Relaxed structures from a DFT study of these cases:
- a 2-atom W cluster on bare GaN(10-10)
- a single W adatom on bare GaN(10-10)
- a 3-atom W cluster on bare GaN(10-10)
- a 4-atom W cluster on bare GaN(10-10)
- a 5-atom W cluster on bare GaN(10-10)
- a 6-atom W cluster on bare GaN(10-10)

They can include metastable forms and reference structures, such as a clean host or a free molecule. Learned potentials proposed many of the starting structures, and made any amorphous part.

A slab (Ga48N48W4, net moment 4 μB), relaxed in r2SCAN+rVV10 with the first 48 atoms held:
100
Lattice="10.8451 0 0 -4.9375 9.0948 0 0 0 27.6" pbc="T T F"
N 8.517 0.959 2
N 0.464 2.475 2
N 3.256 3.991 2
N 6.048 5.507 2
N -2.005 7.022 2
N 0.787 8.538 2
Ga 1.319 0.9 2.248
Ga 4.111 2.416 2.248
Ga 6.903 3.932 2.248
Ga -1.15 5.448 2.248
Ga 1.642 6.964 2.248
Ga 4.434 8.479 2.248
Ga 6.825 0.746 2.797
Ga -1.228 2.262 2.797
Ga 1.564 3.778 2.797
Ga 4.356 5.293 2.797
Ga -3.697 6.809 2.797
Ga -0.904 8.325 2.797
N 3.105 0.939 2.882
N 5.898 2.455 2.882
N -2.156 3.97 2.882
N 0.637 5.486 2.882
N 3.429 7.002 2.882
N -4.624 8.518 2.882
N 7.118 0.207 4.729
N -0.935 1.723 4.729
N 1.857 3.238 4.729
N 4.649 4.754 4.729
N -3.404 6.27 4.729
N -0.612 7.786 4.729
Ga -0.011 0.02 4.779
Ga 2.781 1.536 4.779
Ga 5.573 3.052 4.779
Ga -2.48 4.567 4.779
Ga 0.312 6.083 4.779
Ga 3.105 7.599 4.779
N 1.699 0.199 5.649
Ga 8.215 1.514 5.622
N 4.491 1.715 5.649
Ga 0.162 3.03 5.622
N 7.284 3.231 5.649
Ga 2.955 4.546 5.622
N -0.77 4.747 5.649
Ga 5.747 6.062 5.622
N 2.023 6.263 5.649
Ga -2.306 7.578 5.622
N 4.815 7.778 5.649
Ga 0.486 9.093 5.622
Ga 1.358 0.76 7.464
N 8.513 0.967 7.514
Ga 4.207 2.306 7.464
N 0.447 2.478 7.464
Ga 6.996 3.803 7.519
N 3.262 4.006 7.464
Ga -1.1 5.311 7.48
N 6.044 5.514 7.514
Ga 1.729 6.848 7.48
N -2.006 7.023 7.48
Ga 4.491 8.331 7.519
N 0.787 8.54 7.48
N 3.103 0.942 8.237
N 0.618 5.519 8.348
Ga 6.794 0.742 8.422
Ga -1.219 2.302 8.415
N 5.893 2.477 8.398
Ga 1.548 3.807 8.354
Ga 4.318 5.308 8.415
Ga -3.676 6.832 8.423
Ga -0.922 8.356 8.392
N 6.204 8.534 8.398
N -2.143 4.015 8.46
N 3.384 7.016 8.459
Ga 2.79 1.518 10.004
N 1.881 3.193 10.091
Ga 0.25 6.199 10.073
N -0.647 7.849 10.247
N 7.09 0.152 10.309
N -0.912 1.725 10.303
Ga 5.661 3.078 10.254
N 4.633 4.736 10.301
N -3.343 6.263 10.309
Ga 5.827 9.056 10.255
Ga -2.439 4.534 10.374
Ga 3.11 7.546 10.373
Ga 8.141 1.608 10.922
Ga 5.707 6.175 10.921
N 1.674 0.304 10.97
N 4.417 1.793 10.969
N 7.31 3.216 11.159
N 4.812 7.747 11.159
Ga 0.396 2.763 11.335
Ga 3.05 4.205 11.334
N -0.701 4.87 11.278
N 1.882 6.272 11.278
Ga -2.249 7.548 11.43
Ga 0.478 9.029 11.428
W 0.786 5.21 12.405
W 1.968 0.612 12.841
W 4.005 1.718 12.84
W 1.907 3.143 13.44

A slab (Ga48N48W4), relaxed in r2SCAN+rVV10 with the first 48 atoms held:
100
Lattice="10.8451 0 0 -4.9375 9.0948 0 0 0 27.6" pbc="T T F"
N 8.517 0.959 2
N 0.464 2.475 2
N 3.256 3.991 2
N 6.048 5.507 2
N -2.005 7.022 2
N 0.787 8.538 2
Ga 1.319 0.9 2.248
Ga 4.111 2.416 2.248
Ga 6.903 3.932 2.248
Ga -1.15 5.448 2.248
Ga 1.642 6.964 2.248
Ga 4.434 8.479 2.248
Ga 6.825 0.746 2.797
Ga -1.228 2.262 2.797
Ga 1.564 3.778 2.797
Ga 4.356 5.293 2.797
Ga -3.697 6.809 2.797
Ga -0.904 8.325 2.797
N 3.105 0.939 2.882
N 5.898 2.455 2.882
N -2.156 3.97 2.882
N 0.637 5.486 2.882
N 3.429 7.002 2.882
N -4.624 8.518 2.882
N 7.118 0.207 4.729
N -0.935 1.723 4.729
N 1.857 3.238 4.729
N 4.649 4.754 4.729
N -3.404 6.27 4.729
N -0.612 7.786 4.729
Ga -0.011 0.02 4.779
Ga 2.781 1.536 4.779
Ga 5.573 3.052 4.779
Ga -2.48 4.567 4.779
Ga 0.312 6.083 4.779
Ga 3.105 7.599 4.779
N 1.699 0.199 5.649
Ga 8.215 1.514 5.622
N 4.491 1.715 5.649
Ga 0.162 3.03 5.622
N 7.284 3.231 5.649
Ga 2.955 4.546 5.622
N -0.77 4.747 5.649
Ga 5.747 6.062 5.622
N 2.023 6.263 5.649
Ga -2.306 7.578 5.622
N 4.815 7.778 5.649
Ga 0.486 9.093 5.622
Ga 1.403 0.755 7.509
N 8.513 0.955 7.481
Ga 4.187 2.273 7.51
N 0.469 2.476 7.481
Ga 6.972 3.804 7.495
N 3.269 3.997 7.485
Ga -1.08 5.32 7.495
N 6.05 5.508 7.462
Ga 1.721 6.822 7.51
N -2.007 7.022 7.462
Ga 4.51 8.329 7.509
N 0.775 8.531 7.485
Ga 6.809 0.754 8.349
Ga -1.23 2.265 8.344
Ga 1.567 3.796 8.349
N 3.094 0.972 8.412
N 5.907 2.478 8.416
N -2.157 3.973 8.411
Ga 4.368 5.343 8.384
N 0.612 5.491 8.416
Ga -3.726 6.864 8.37
N 3.408 7.03 8.412
Ga -0.952 8.342 8.384
N -4.651 8.566 8.386
N -3.413 6.287 10.143
Ga -2.51 4.623 10.215
N 4.665 4.737 10.236
N -0.606 7.763 10.236
N 7.14 0.169 10.258
N -0.915 1.686 10.258
Ga 5.516 3.017 10.281
N 1.877 3.199 10.258
Ga 0.372 6.113 10.281
Ga -4.882 8.993 10.338
Ga 2.791 1.439 10.36
Ga 3.181 7.538 10.36
Ga 5.34 0.115 10.879
Ga 8.174 1.583 10.902
Ga 0.128 3.103 10.901
Ga 2.903 4.68 10.878
N 1.713 0.153 11.16
N 4.504 1.706 11.154
N 7.292 3.21 11.213
N -0.757 4.728 11.213
N 2.023 6.248 11.154
N 4.846 7.742 11.16
Ga 5.764 6.092 11.27
Ga -2.341 7.58 11.27
W 7.068 4.393 12.881
W -1.627 5.56 12.882
W -3.614 6.657 13.818
W -2.786 5.132 15.189

A slab (Ga48N48W4, net moment 2 μB), relaxed in r2SCAN+rVV10 with the first 48 atoms held:
100
Lattice="10.8451 0 0 -4.9375 9.0948 0 0 0 27.6" pbc="T T F"
N 8.517 0.959 2
N 0.464 2.475 2
N 3.256 3.991 2
N 6.048 5.507 2
N -2.005 7.022 2
N 0.787 8.538 2
Ga 1.319 0.9 2.248
Ga 4.111 2.416 2.248
Ga 6.903 3.932 2.248
Ga -1.15 5.448 2.248
Ga 1.642 6.964 2.248
Ga 4.434 8.479 2.248
Ga 6.825 0.746 2.797
Ga -1.228 2.262 2.797
Ga 1.564 3.778 2.797
Ga 4.356 5.293 2.797
Ga -3.697 6.809 2.797
Ga -0.904 8.325 2.797
N 3.105 0.939 2.882
N 5.898 2.455 2.882
N -2.156 3.97 2.882
N 0.637 5.486 2.882
N 3.429 7.002 2.882
N -4.624 8.518 2.882
N 7.118 0.207 4.729
N -0.935 1.723 4.729
N 1.857 3.238 4.729
N 4.649 4.754 4.729
N -3.404 6.27 4.729
N -0.612 7.786 4.729
Ga -0.011 0.02 4.779
Ga 2.781 1.536 4.779
Ga 5.573 3.052 4.779
Ga -2.48 4.567 4.779
Ga 0.312 6.083 4.779
Ga 3.105 7.599 4.779
N 1.699 0.199 5.649
Ga 8.215 1.514 5.622
N 4.491 1.715 5.649
Ga 0.162 3.03 5.622
N 7.284 3.231 5.649
Ga 2.955 4.546 5.622
N -0.77 4.747 5.649
Ga 5.747 6.062 5.622
N 2.023 6.263 5.649
Ga -2.306 7.578 5.622
N 4.815 7.778 5.649
Ga 0.486 9.093 5.622
Ga 1.42 0.792 7.464
N 8.503 0.963 7.47
Ga 4.201 2.277 7.518
N 0.466 2.485 7.478
Ga 6.969 3.795 7.499
N 3.255 3.991 7.514
Ga -1.06 5.309 7.507
N 6.036 5.501 7.467
Ga 1.693 6.818 7.507
N -1.989 7.02 7.465
Ga 4.483 8.349 7.465
N 0.77 8.543 7.511
Ga -3.693 6.83 8.314
N -4.623 8.53 8.271
Ga 6.821 0.787 8.402
N 3.105 0.946 8.401
Ga 9.588 2.298 8.38
Ga 1.522 3.802 8.421
N 8.663 3.997 8.376
Ga 4.361 5.315 8.386
N 0.613 5.517 8.437
N 3.421 7.018 8.387
Ga -0.937 8.303 8.445
N 5.893 2.506 8.455
Ga 0.014 0.135 10.014
N -3.35 6.21 10.119
N 9.875 1.735 10.182
Ga 2.985 7.572 10.21
N 7.108 0.207 10.255
Ga 2.877 1.554 10.256
N 1.888 3.207 10.276
Ga -2.325 4.425 10.265
Ga 5.65 2.96 10.382
N 4.738 4.747 10.386
Ga 0.311 5.978 10.409
N -0.669 7.697 10.363
Ga 5.339 0.068 10.915
N 1.696 0.176 10.948
Ga 2.894 4.653 10.931
N 4.84 7.838 10.912
W 5.867 6.24 11.138
N 2.054 6.251 11.146
N 4.513 1.681 11.179
N -0.715 4.612 11.181
Ga 0.157 2.921 11.337
N 7.355 3.195 11.288
Ga 8.317 1.379 11.444
Ga -2.318 7.434 11.462
W 1.105 0.49 12.738
W 4.962 8.499 12.784
Ga 7.207 4.314 12.863
W 6.728 6.791 13.347

A slab (Ga48N48W4, net moment 4 μB), relaxed in PBEsol with the first 48 atoms held:
100
Lattice="10.8451 0 0 -4.9375 9.0948 0 0 0 27.6" pbc="T T F"
N 8.517 0.959 2
N 0.464 2.475 2
N 3.256 3.991 2
N 6.048 5.507 2
N -2.005 7.022 2
N 0.787 8.538 2
Ga 1.319 0.9 2.248
Ga 4.111 2.416 2.248
Ga 6.903 3.932 2.248
Ga -1.15 5.448 2.248
Ga 1.642 6.964 2.248
Ga 4.434 8.479 2.248
Ga 6.825 0.746 2.797
Ga -1.228 2.262 2.797
Ga 1.564 3.778 2.797
Ga 4.356 5.293 2.797
Ga -3.697 6.809 2.797
Ga -0.904 8.325 2.797
N 3.105 0.939 2.882
N 5.898 2.455 2.882
N -2.156 3.97 2.882
N 0.637 5.486 2.882
N 3.429 7.002 2.882
N -4.624 8.518 2.882
N 7.118 0.207 4.729
N -0.935 1.723 4.729
N 1.857 3.238 4.729
N 4.649 4.754 4.729
N -3.404 6.27 4.729
N -0.612 7.786 4.729
Ga -0.011 0.02 4.779
Ga 2.781 1.536 4.779
Ga 5.573 3.052 4.779
Ga -2.48 4.567 4.779
Ga 0.312 6.083 4.779
Ga 3.105 7.599 4.779
N 1.699 0.199 5.649
Ga 8.215 1.514 5.622
N 4.491 1.715 5.649
Ga 0.162 3.03 5.622
N 7.284 3.231 5.649
Ga 2.955 4.546 5.622
N -0.77 4.747 5.649
Ga 5.747 6.062 5.622
N 2.023 6.263 5.649
Ga -2.306 7.578 5.622
N 4.815 7.778 5.649
Ga 0.486 9.093 5.622
Ga 1.357 0.76 7.467
N 8.512 0.967 7.518
Ga 4.208 2.308 7.467
N 0.447 2.479 7.468
Ga 6.997 3.803 7.523
N 3.261 4.008 7.468
Ga -1.099 5.311 7.484
N 6.044 5.514 7.518
Ga 1.729 6.847 7.484
N -2.007 7.023 7.483
Ga 4.491 8.33 7.523
N 0.788 8.54 7.483
N 3.105 0.94 8.237
Ga 6.796 0.74 8.435
Ga -1.219 2.3 8.425
N 5.893 2.477 8.406
Ga 1.55 3.804 8.364
Ga 4.319 5.307 8.425
N 0.619 5.518 8.36
Ga -3.675 6.83 8.435
Ga -0.92 8.354 8.398
N 6.205 8.533 8.406
N -2.143 4.016 8.469
N 3.384 7.016 8.469
Ga 2.796 1.508 10.01
N 1.884 3.187 10.102
Ga 0.246 6.206 10.085
N 7.087 0.151 10.325
N -0.908 1.727 10.315
Ga 5.665 3.078 10.264
N 4.631 4.734 10.315
N -3.34 6.266 10.325
N -0.651 7.857 10.257
Ga 5.825 9.052 10.264
Ga -2.44 4.534 10.383
Ga 3.112 7.548 10.383
Ga 8.142 1.611 10.929
Ga 5.706 6.176 10.929
N 1.669 0.314 10.991
N 4.413 1.803 10.991
N 7.31 3.219 11.18
N 4.811 7.749 11.18
N -0.714 4.886 11.308
N 1.875 6.293 11.308
Ga 0.418 2.741 11.358
Ga 3.058 4.173 11.358
Ga -2.236 7.541 11.467
Ga 0.478 9.014 11.466
W 0.789 5.207 12.402
W 1.954 0.63 12.853
W 3.991 1.736 12.853
W 1.91 3.143 13.462

A slab (Ga48N48W4, net moment 4 μB), relaxed in rev-vdW-DF2 with the first 48 atoms held:
100
Lattice="10.8451 0 0 -4.9375 9.0948 0 0 0 27.6" pbc="T T F"
N 8.517 0.959 2
N 0.464 2.475 2
N 3.256 3.991 2
N 6.048 5.507 2
N -2.005 7.022 2
N 0.787 8.538 2
Ga 1.319 0.9 2.248
Ga 4.111 2.416 2.248
Ga 6.903 3.932 2.248
Ga -1.15 5.448 2.248
Ga 1.642 6.964 2.248
Ga 4.434 8.479 2.248
Ga 6.825 0.746 2.797
Ga -1.228 2.262 2.797
Ga 1.564 3.778 2.797
Ga 4.356 5.293 2.797
Ga -3.697 6.809 2.797
Ga -0.904 8.325 2.797
N 3.105 0.939 2.882
N 5.898 2.455 2.882
N -2.156 3.97 2.882
N 0.637 5.486 2.882
N 3.429 7.002 2.882
N -4.624 8.518 2.882
N 7.118 0.207 4.729
N -0.935 1.723 4.729
N 1.857 3.238 4.729
N 4.649 4.754 4.729
N -3.404 6.27 4.729
N -0.612 7.786 4.729
Ga -0.011 0.02 4.779
Ga 2.781 1.536 4.779
Ga 5.573 3.052 4.779
Ga -2.48 4.567 4.779
Ga 0.312 6.083 4.779
Ga 3.105 7.599 4.779
N 1.699 0.199 5.649
Ga 8.215 1.514 5.622
N 4.491 1.715 5.649
Ga 0.162 3.03 5.622
N 7.284 3.231 5.649
Ga 2.955 4.546 5.622
N -0.77 4.747 5.649
Ga 5.747 6.062 5.622
N 2.023 6.263 5.649
Ga -2.306 7.578 5.622
N 4.815 7.778 5.649
Ga 0.486 9.093 5.622
Ga 1.36 0.756 7.484
N 8.512 0.967 7.532
Ga 4.209 2.303 7.484
N 0.448 2.48 7.483
Ga 6.997 3.799 7.542
N 3.261 4.007 7.483
Ga -1.099 5.307 7.501
N 6.044 5.515 7.532
Ga 1.732 6.843 7.501
N -2.006 7.024 7.498
Ga 4.495 8.328 7.542
N 0.787 8.54 7.498
N 3.104 0.942 8.278
N 5.891 2.476 8.445
Ga 1.554 3.797 8.402
N 0.621 5.515 8.391
Ga -0.918 8.349 8.437
N 6.206 8.534 8.445
Ga 6.798 0.735 8.468
Ga -1.217 2.295 8.457
N -2.144 4.014 8.503
Ga 4.322 5.302 8.457
Ga -3.673 6.826 8.468
N 3.386 7.016 8.503
Ga 2.798 1.504 10.062
Ga 0.249 6.199 10.126
N 1.882 3.192 10.159
Ga 5.662 3.07 10.317
N -0.65 7.856 10.309
Ga 5.834 9.051 10.317
N 7.088 0.152 10.369
N -0.907 1.729 10.36
Ga -2.444 4.529 10.432
N 4.628 4.734 10.36
N -3.342 6.265 10.369
Ga 3.118 7.548 10.431
Ga 8.147 1.604 11.014
Ga 5.709 6.168 11.014
N 1.674 0.317 11.076
N 4.407 1.8 11.075
N 7.305 3.22 11.258
N 4.812 7.755 11.258
Ga 0.408 2.752 11.429
Ga 3.054 4.188 11.429
N -0.716 4.888 11.371
N 1.875 6.295 11.371
Ga -2.228 7.514 11.557
Ga 0.496 8.994 11.557
W 0.776 5.23 12.485
W 1.943 0.634 12.947
W 3.995 1.75 12.947
W 1.904 3.152 13.565

A slab (Ga48N48W4), relaxed in PBEsol with the first 48 atoms held:
100
Lattice="10.8451 0 0 -4.9375 9.0948 0 0 0 27.6" pbc="T T F"
N 8.517 0.959 2
N 0.464 2.475 2
N 3.256 3.991 2
N 6.048 5.507 2
N -2.005 7.022 2
N 0.787 8.538 2
Ga 1.319 0.9 2.248
Ga 4.111 2.416 2.248
Ga 6.903 3.932 2.248
Ga -1.15 5.448 2.248
Ga 1.642 6.964 2.248
Ga 4.434 8.479 2.248
Ga 6.825 0.746 2.797
Ga -1.228 2.262 2.797
Ga 1.564 3.778 2.797
Ga 4.356 5.293 2.797
Ga -3.697 6.809 2.797
Ga -0.904 8.325 2.797
N 3.105 0.939 2.882
N 5.898 2.455 2.882
N -2.156 3.97 2.882
N 0.637 5.486 2.882
N 3.429 7.002 2.882
N -4.624 8.518 2.882
N 7.118 0.207 4.729
N -0.935 1.723 4.729
N 1.857 3.238 4.729
N 4.649 4.754 4.729
N -3.404 6.27 4.729
N -0.612 7.786 4.729
Ga -0.011 0.02 4.779
Ga 2.781 1.536 4.779
Ga 5.573 3.052 4.779
Ga -2.48 4.567 4.779
Ga 0.312 6.083 4.779
Ga 3.105 7.599 4.779
N 1.699 0.199 5.649
Ga 8.215 1.514 5.622
N 4.491 1.715 5.649
Ga 0.162 3.03 5.622
N 7.284 3.231 5.649
Ga 2.955 4.546 5.622
N -0.77 4.747 5.649
Ga 5.747 6.062 5.622
N 2.023 6.263 5.649
Ga -2.306 7.578 5.622
N 4.815 7.778 5.649
Ga 0.486 9.093 5.622
Ga 1.403 0.756 7.512
N 8.513 0.956 7.484
Ga 4.188 2.273 7.515
N 0.469 2.476 7.484
Ga 6.974 3.803 7.5
N 3.269 3.997 7.488
Ga -1.081 5.318 7.5
N 6.05 5.508 7.466
Ga 1.72 6.821 7.515
N -2.008 7.022 7.466
Ga 4.51 8.33 7.512
N 0.775 8.531 7.488
Ga 6.81 0.753 8.358
N 3.093 0.972 8.42
Ga -1.229 2.264 8.355
N 5.907 2.479 8.426
Ga 1.566 3.795 8.357
N -2.158 3.974 8.425
Ga 4.367 5.341 8.39
N 0.611 5.491 8.426
Ga -3.726 6.864 8.376
N 3.408 7.03 8.42
Ga -0.951 8.342 8.391
N -4.651 8.566 8.395
Ga -2.51 4.624 10.235
N 4.667 4.739 10.247
N -3.414 6.289 10.156
N -0.609 7.762 10.247
N 7.142 0.165 10.268
N -0.912 1.681 10.269
Ga 5.514 3.017 10.293
N 1.879 3.196 10.268
Ga 0.374 6.114 10.293
Ga -4.88 8.99 10.348
Ga 2.792 1.436 10.368
Ga 3.182 7.535 10.368
Ga 5.338 0.119 10.883
Ga 8.176 1.578 10.92
Ga 0.13 3.098 10.919
Ga 2.9 4.683 10.883
N 1.712 0.155 11.181
N 4.502 1.709 11.175
N 7.292 3.208 11.239
N -0.756 4.727 11.239
N 2.022 6.25 11.175
N 4.845 7.743 11.181
Ga 5.764 6.09 11.281
Ga -2.339 7.578 11.281
W 7.064 4.385 12.886
W -1.618 5.56 12.887
W -3.616 6.66 13.788
W -2.79 5.138 15.177

A slab (Ga48N48W4), relaxed in rev-vdW-DF2 with the first 48 atoms held:
100
Lattice="10.8451 0 0 -4.9375 9.0948 0 0 0 27.6" pbc="T T F"
N 8.517 0.959 2
N 0.464 2.475 2
N 3.256 3.991 2
N 6.048 5.507 2
N -2.005 7.022 2
N 0.787 8.538 2
Ga 1.319 0.9 2.248
Ga 4.111 2.416 2.248
Ga 6.903 3.932 2.248
Ga -1.15 5.448 2.248
Ga 1.642 6.964 2.248
Ga 4.434 8.479 2.248
Ga 6.825 0.746 2.797
Ga -1.228 2.262 2.797
Ga 1.564 3.778 2.797
Ga 4.356 5.293 2.797
Ga -3.697 6.809 2.797
Ga -0.904 8.325 2.797
N 3.105 0.939 2.882
N 5.898 2.455 2.882
N -2.156 3.97 2.882
N 0.637 5.486 2.882
N 3.429 7.002 2.882
N -4.624 8.518 2.882
N 7.118 0.207 4.729
N -0.935 1.723 4.729
N 1.857 3.238 4.729
N 4.649 4.754 4.729
N -3.404 6.27 4.729
N -0.612 7.786 4.729
Ga -0.011 0.02 4.779
Ga 2.781 1.536 4.779
Ga 5.573 3.052 4.779
Ga -2.48 4.567 4.779
Ga 0.312 6.083 4.779
Ga 3.105 7.599 4.779
N 1.699 0.199 5.649
Ga 8.215 1.514 5.622
N 4.491 1.715 5.649
Ga 0.162 3.03 5.622
N 7.284 3.231 5.649
Ga 2.955 4.546 5.622
N -0.77 4.747 5.649
Ga 5.747 6.062 5.622
N 2.023 6.263 5.649
Ga -2.306 7.578 5.622
N 4.815 7.778 5.649
Ga 0.486 9.093 5.622
Ga 1.405 0.752 7.531
N 8.513 0.956 7.499
Ga 4.189 2.27 7.533
N 0.469 2.476 7.499
Ga 6.974 3.8 7.517
N 3.268 3.998 7.503
Ga -1.078 5.316 7.517
N 6.05 5.51 7.482
Ga 1.722 6.819 7.533
N -2.009 7.023 7.482
Ga 4.512 8.326 7.531
N 0.774 8.532 7.503
Ga 6.813 0.75 8.392
Ga -1.227 2.26 8.389
Ga 1.567 3.79 8.392
Ga 4.368 5.337 8.425
Ga -3.722 6.856 8.418
Ga -0.947 8.339 8.425
N -4.65 8.565 8.434
N 3.093 0.973 8.458
N 5.907 2.479 8.462
N -2.157 3.973 8.455
N 0.611 5.491 8.462
N 3.407 7.03 8.458
N -3.413 6.287 10.215
N 7.14 0.168 10.314
N -0.914 1.684 10.314
Ga 5.519 3.015 10.342
N 1.877 3.199 10.314
Ga -2.506 4.616 10.274
N 4.668 4.741 10.294
Ga 0.372 6.109 10.342
N -0.611 7.763 10.294
Ga 2.794 1.437 10.422
Ga 3.18 7.535 10.422
Ga -4.881 8.991 10.4
Ga 5.341 0.111 10.972
Ga 8.182 1.568 11.014
Ga 0.136 3.087 11.014
Ga 2.905 4.676 10.971
N 1.709 0.162 11.255
N 4.503 1.715 11.252
N 7.295 3.218 11.312
N -0.765 4.73 11.312
N 2.017 6.253 11.252
N 4.841 7.75 11.255
Ga 5.763 6.086 11.362
Ga -2.335 7.577 11.362
W 7.065 4.375 12.988
W -1.61 5.553 12.989
W -3.612 6.654 13.928
W -2.774 5.108 15.302

A slab (Ga48N48W5, net moment 2 μB), relaxed in r2SCAN+rVV10 with the first 48 atoms held:
101
Lattice="10.8451 0 0 -4.9375 9.0948 0 0 0 27.6" pbc="T T F"
N 8.517 0.959 2
N 0.464 2.475 2
N 3.256 3.991 2
N 6.048 5.507 2
N -2.005 7.022 2
N 0.787 8.538 2
Ga 1.319 0.9 2.248
Ga 4.111 2.416 2.248
Ga 6.903 3.932 2.248
Ga -1.15 5.448 2.248
Ga 1.642 6.964 2.248
Ga 4.434 8.479 2.248
Ga 6.825 0.746 2.797
Ga -1.228 2.262 2.797
Ga 1.564 3.778 2.797
Ga 4.356 5.293 2.797
Ga -3.697 6.809 2.797
Ga -0.904 8.325 2.797
N 3.105 0.939 2.882
N 5.898 2.455 2.882
N -2.156 3.97 2.882
N 0.637 5.486 2.882
N 3.429 7.002 2.882
N -4.624 8.518 2.882
N 7.118 0.207 4.729
N -0.935 1.723 4.729
N 1.857 3.238 4.729
N 4.649 4.754 4.729
N -3.404 6.27 4.729
N -0.612 7.786 4.729
Ga -0.011 0.02 4.779
Ga 2.781 1.536 4.779
Ga 5.573 3.052 4.779
Ga -2.48 4.567 4.779
Ga 0.312 6.083 4.779
Ga 3.105 7.599 4.779
N 1.699 0.199 5.649
Ga 8.215 1.514 5.622
N 4.491 1.715 5.649
Ga 0.162 3.03 5.622
N 7.284 3.231 5.649
Ga 2.955 4.546 5.622
N -0.77 4.747 5.649
Ga 5.747 6.062 5.622
N 2.023 6.263 5.649
Ga -2.306 7.578 5.622
N 4.815 7.778 5.649
Ga 0.486 9.093 5.622
Ga 1.373 0.755 7.471
N 8.509 0.963 7.507
Ga 4.203 2.291 7.472
N 0.45 2.469 7.457
Ga 6.988 3.799 7.512
N 3.268 3.999 7.458
Ga -1.091 5.317 7.492
N 6.049 5.516 7.507
Ga 1.72 6.843 7.492
N -2.003 7.028 7.486
Ga 4.499 8.336 7.513
N 0.781 8.54 7.486
N 3.108 0.932 8.281
Ga 1.537 3.827 8.31
Ga 6.792 0.744 8.413
Ga -1.224 2.297 8.396
N 5.887 2.474 8.404
N -2.156 4.007 8.437
Ga 4.324 5.312 8.394
N 0.615 5.528 8.363
Ga -3.677 6.837 8.414
N 3.398 7.024 8.438
Ga -0.906 8.327 8.431
N -4.635 8.537 8.406
Ga 2.773 1.542 10.04
N 1.859 3.224 10.061
Ga 0.326 6.066 10.213
N 7.087 0.161 10.307
N -0.913 1.708 10.274
Ga 5.639 3.065 10.264
Ga 8.378 4.525 10.337
N 4.648 4.73 10.271
N -3.351 6.268 10.306
Ga 3.13 7.564 10.341
N -0.601 7.771 10.283
Ga 5.85 9.063 10.268
Ga 8.145 1.618 10.902
Ga 5.696 6.177 10.905
N 1.704 0.278 11.006
N 4.412 1.767 11.005
Ga 0.315 2.916 11.215
N 7.293 3.212 11.164
Ga 2.973 4.338 11.208
N -0.713 4.728 11.157
N 2.012 6.198 11.161
N 4.822 7.76 11.169
Ga -2.226 7.532 11.387
Ga 0.457 9.043 11.372
W 1.992 0.559 12.885
W 3.978 1.702 12.89
W -0.254 4.786 13.084
W 1.746 5.8 13.084
W 1.833 3.237 13.355

A slab (Ga48N48W5), relaxed in r2SCAN+rVV10 with the first 48 atoms held:
101
Lattice="10.8451 0 0 -4.9375 9.0948 0 0 0 27.6" pbc="T T F"
N 8.517 0.959 2
N 0.464 2.475 2
N 3.256 3.991 2
N 6.048 5.507 2
N -2.005 7.022 2
N 0.787 8.538 2
Ga 1.319 0.9 2.248
Ga 4.111 2.416 2.248
Ga 6.903 3.932 2.248
Ga -1.15 5.448 2.248
Ga 1.642 6.964 2.248
Ga 4.434 8.479 2.248
Ga 6.825 0.746 2.797
Ga -1.228 2.262 2.797
Ga 1.564 3.778 2.797
Ga 4.356 5.293 2.797
Ga -3.697 6.809 2.797
Ga -0.904 8.325 2.797
N 3.105 0.939 2.882
N 5.898 2.455 2.882
N -2.156 3.97 2.882
N 0.637 5.486 2.882
N 3.429 7.002 2.882
N -4.624 8.518 2.882
N 7.118 0.207 4.729
N -0.935 1.723 4.729
N 1.857 3.238 4.729
N 4.649 4.754 4.729
N -3.404 6.27 4.729
N -0.612 7.786 4.729
Ga -0.011 0.02 4.779
Ga 2.781 1.536 4.779
Ga 5.573 3.052 4.779
Ga -2.48 4.567 4.779
Ga 0.312 6.083 4.779
Ga 3.105 7.599 4.779
N 1.699 0.199 5.649
Ga 8.215 1.514 5.622
N 4.491 1.715 5.649
Ga 0.162 3.03 5.622
N 7.284 3.231 5.649
Ga 2.955 4.546 5.622
N -0.77 4.747 5.649
Ga 5.747 6.062 5.622
N 2.023 6.263 5.649
Ga -2.306 7.578 5.622
N 4.815 7.778 5.649
Ga 0.486 9.093 5.622
N 8.542 0.965 7.436
N 0.767 8.519 7.435
Ga 1.399 0.759 7.523
Ga 4.175 2.289 7.503
N 0.487 2.487 7.482
Ga 6.975 3.809 7.503
N 3.262 3.998 7.483
Ga -1.074 5.303 7.522
N 6.039 5.505 7.483
Ga 1.72 6.816 7.5
N -2.027 7.009 7.481
Ga 4.516 8.335 7.5
Ga 6.793 0.802 8.229
Ga -1.234 2.296 8.336
Ga -0.93 8.348 8.334
N 3.105 0.978 8.444
N 5.871 2.504 8.418
Ga 1.59 3.799 8.41
N 8.657 3.993 8.443
Ga 4.36 5.287 8.429
N 0.645 5.502 8.427
Ga 7.116 6.799 8.407
N 3.434 6.993 8.401
N 6.204 8.52 8.428
N 7.136 0.161 9.946
N -0.878 1.694 10.166
Ga 3.123 7.561 10.223
N -0.622 7.718 10.164
Ga 5.581 3.043 10.314
N 1.91 3.248 10.308
N 4.648 4.759 10.293
Ga 0.302 6.01 10.309
N 7.401 6.23 10.306
Ga -4.88 9.088 10.309
Ga 2.806 1.51 10.369
Ga 8.377 4.533 10.366
Ga 8.225 1.388 10.907
Ga 0.108 3.134 10.907
Ga -2.367 7.679 10.901
Ga 0.575 9.015 10.907
N 1.727 0.181 11.164
N 4.569 1.648 11.246
N 7.304 3.132 11.245
N -0.768 4.715 11.162
N 1.981 6.361 11.295
N 4.754 7.875 11.299
Ga 2.97 4.594 11.355
Ga 5.697 6.075 11.353
W 1.68 7.703 12.872
W 3.807 8.86 12.873
W 5.25 1.142 13.121
W 7.37 2.291 13.118
W 7.057 0.31 14.609
